Relaxed crystal structures

Pt4Cu5 (I4/mmm), relaxed in r2SCAN:
{"group": "I4/mmm", "cell": {"a": 7.922, "c": 3.8}, "sites": [["Pt", "8i", 0.3223, 0, 0], ["Cu", "2a", 0, 0, 0], ["Cu", "8h", 0.3369, 0.3369, 0]]}

HfCu4Si2 (P42/mnm), relaxed in r2SCAN:
{"group": "P4_2/mnm", "cell": {"a": 7.002, "c": 3.787}, "sites": [["Hf", "2b", 0, 0, 0.5], ["Cu", "8i", 0.0938, 0.3441, 0], ["Si", "4g", 0.2143, 0.7857, 0]]}

Hf4Cu7ZnSi8 (P-42m), relaxed in r2SCAN:
{"group": "P-42m", "cell": {"a": 5.242, "c": 10.35}, "sites": [["Hf", "4n", 0.2476, 0.2476, 0.2525], ["Zn", "1a", 0, 0, 0], ["Cu", "1d", 0.5, 0.5, 0], ["Cu", "2e", 0.5, 0, 0], ["Cu", "1c", 0, 0, 0.5], ["Cu", "1b", 0.5, 0.5, 0.5], ["Cu", "2f", 0.5, 0, 0.5], ["Si", "4n", 0.2561, 0.2561, 0.8565], ["Si", "4n", 0.2503, 0.2503, 0.6377]]}

HfCu2Si2 (I4/mmm), relaxed in MS2:
{"group": "I4/mmm", "cell": {"a": 3.7, "c": 10.103}, "sites": [["Hf", "2a", 0, 0, 0], ["Cu", "4d", 0, 0.5, 0.25], ["Si", "4e", 0, 0, 0.3889]]}

HfCu2Si2 (P4/nmm), relaxed in r2SCAN:
{"group": "P4/nmm", "origin": 2, "cell": {"a": 3.672, "c": 21.26}, "sites": [["Hf", "2c", 0.25, 0.25, 0.3094], ["Hf", "2c", 0.25, 0.25, 0.8883], ["Cu", "2a", 0.75, 0.25, 0], ["Cu", "4f", 0.75, 0.25, 0.4191], ["Cu", "2c", 0.25, 0.25, 0.4997], ["Si", "2c", 0.25, 0.25, 0.0718], ["Si", "2c", 0.25, 0.25, 0.6526], ["Si", "4f", 0.75, 0.25, 0.2104]]}
